Relaxed structures: β-Al0.75In0.25GaO3/β-Al0.25In0.5Ga1.25O3 on β-Al0.5In0.5GaO3(010)

Each layer is strained to the substrate's lattice, and an alloy is one ordered cell. In a superlattice, the layers' middles were held while the interfaces relaxed.

A superlattice of the two layers (Al14Ga32In10O84), relaxed in r2SCAN:
140
Lattice="5.867 0 0 -2.7913 12.1905 0 0 0 21.4223" pbc="T T T"
Ga 4.39 1.03 0.032
O 0.196 1.834 0.047
O 2.737 1.953 0.029
In 3.029 4.136 0.043
O 2.979 6.28 0.008
Ga -1.348 11.087 0.039
O 0.191 6.157 0.077
O -1.188 8.153 1.36
O 1.473 8.314 1.432
Ga 3.056 7.322 1.516
O 4.346 0.045 1.585
Al 1.343 1.822 1.577
O 1.503 3.819 1.571
O 4.411 4.06 1.593
Ga 0.075 5.026 1.554
Ga 1.709 10.325 1.56
O -1.3 12.144 1.56
Ga 4.399 1.077 3.122
O 0.219 1.842 3.127
O 2.736 1.956 3.105
In 2.996 4.142 3.122
O 2.986 6.315 3.086
In 0.038 8.075 3.075
O 0.301 10.232 3.125
O 2.927 10.277 3.116
Ga -1.319 11.185 3.133
O 0.182 5.935 3.163
O 4.372 0.103 4.691
Al 1.343 1.826 4.691
O 1.508 3.775 4.691
O 4.363 3.984 4.691
Ga 0.042 4.91 4.691
Ga 3.019 7.24 4.691
O -1.302 8.158 4.691
O 1.542 8.348 4.691
Ga 1.746 10.388 4.691
O -1.292 12.181 4.691
Ga 4.407 1.085 6.254
O 0.219 1.863 6.254
O 2.734 1.943 6.254
In 2.993 4.101 6.254
O 0.138 5.901 6.254
O 2.929 6.249 6.254
In 0.061 8.074 6.254
O 0.311 10.25 6.254
O 2.927 10.33 6.254
Ga -1.304 11.198 6.254
O 4.369 0.086 7.809
Al 1.343 1.828 7.815
O 1.511 3.776 7.815
O 4.362 3.984 7.814
Ga 0.042 4.908 7.806
Ga 3.019 7.264 7.812
O -1.298 8.179 7.831
O 1.527 8.346 7.83
Ga 1.734 10.366 7.809
O -1.294 12.177 7.816
O 0.182 5.933 9.33
Ga 4.394 1.077 9.363
O 0.212 1.846 9.362
O 2.731 1.955 9.382
In 2.993 4.146 9.371
O 2.988 6.317 9.401
In 0.036 8.067 9.431
O 0.3 10.227 9.373
O 2.925 10.26 9.376
Ga -1.324 11.17 9.359
O 4.345 0.043 10.893
Al 1.342 1.819 10.903
O 1.501 3.816 10.912
O 4.413 4.047 10.891
Ga 0.072 5.017 10.929
Ga 1.702 10.325 10.921
O -1.305 12.143 10.92
Ga 3.053 7.323 10.963
O -1.199 8.162 11.128
O 1.469 8.308 11.057
Ga 4.389 1.035 12.437
O 0.195 1.834 12.426
O 2.733 1.95 12.443
In 3.027 4.134 12.432
O 0.185 6.16 12.395
Ga -1.35 11.08 12.433
O 2.977 6.274 12.462
Al 0.074 8.119 12.501
O 0.248 10.076 12.494
O 2.858 10.247 12.492
Al 1.338 1.808 13.939
O 1.492 3.861 13.937
O 4.463 4.099 13.932
Ga 0.097 5.122 13.932
Ga 3.082 7.38 13.934
O 1.433 8.311 13.945
Al 1.63 10.273 13.944
O -1.308 12.123 13.947
O 1.523 12.135 13.927
O -1.093 8.119 13.968
Ga 4.37 0.994 15.435
O 0.176 1.807 15.435
O 2.728 1.949 15.435
In 3.028 4.172 15.435
O 0.207 6.203 15.435
O 3.012 6.335 15.435
Al 0.08 8.115 15.435
O 0.26 10.061 15.435
O 2.827 10.196 15.435
Ga -1.376 11.036 15.435
Al 1.334 1.8 16.932
O 1.492 3.863 16.932
O 4.462 4.107 16.932
Ga 0.097 5.124 16.932
Ga 3.087 7.398 16.932
O -1.09 8.148 16.932
O 1.434 8.318 16.932
Al 1.633 10.252 16.932
O -1.314 12.104 16.932
O 1.521 12.112 16.932
Ga 4.372 0.997 18.436
O 0.179 1.81 18.439
O 2.732 1.956 18.433
In 3.033 4.169 18.442
O 0.212 6.19 18.445
O 3.008 6.331 18.429
Al 0.079 8.109 18.424
O 0.256 10.063 18.439
O 2.822 10.213 18.438
Ga -1.378 11.053 18.446
Al 1.336 1.816 19.947
O 1.496 3.858 19.949
Ga 3.083 7.371 19.942
O -1.088 8.106 19.911
O 1.438 8.312 19.937
Al 1.629 10.274 19.936
O -1.307 12.131 19.942
O 4.459 4.107 19.956
Ga 0.1 5.122 19.956
O 1.522 12.141 19.954
Al 0.074 8.118 21.391
O 0.245 10.074 21.396
O 2.857 10.258 21.4
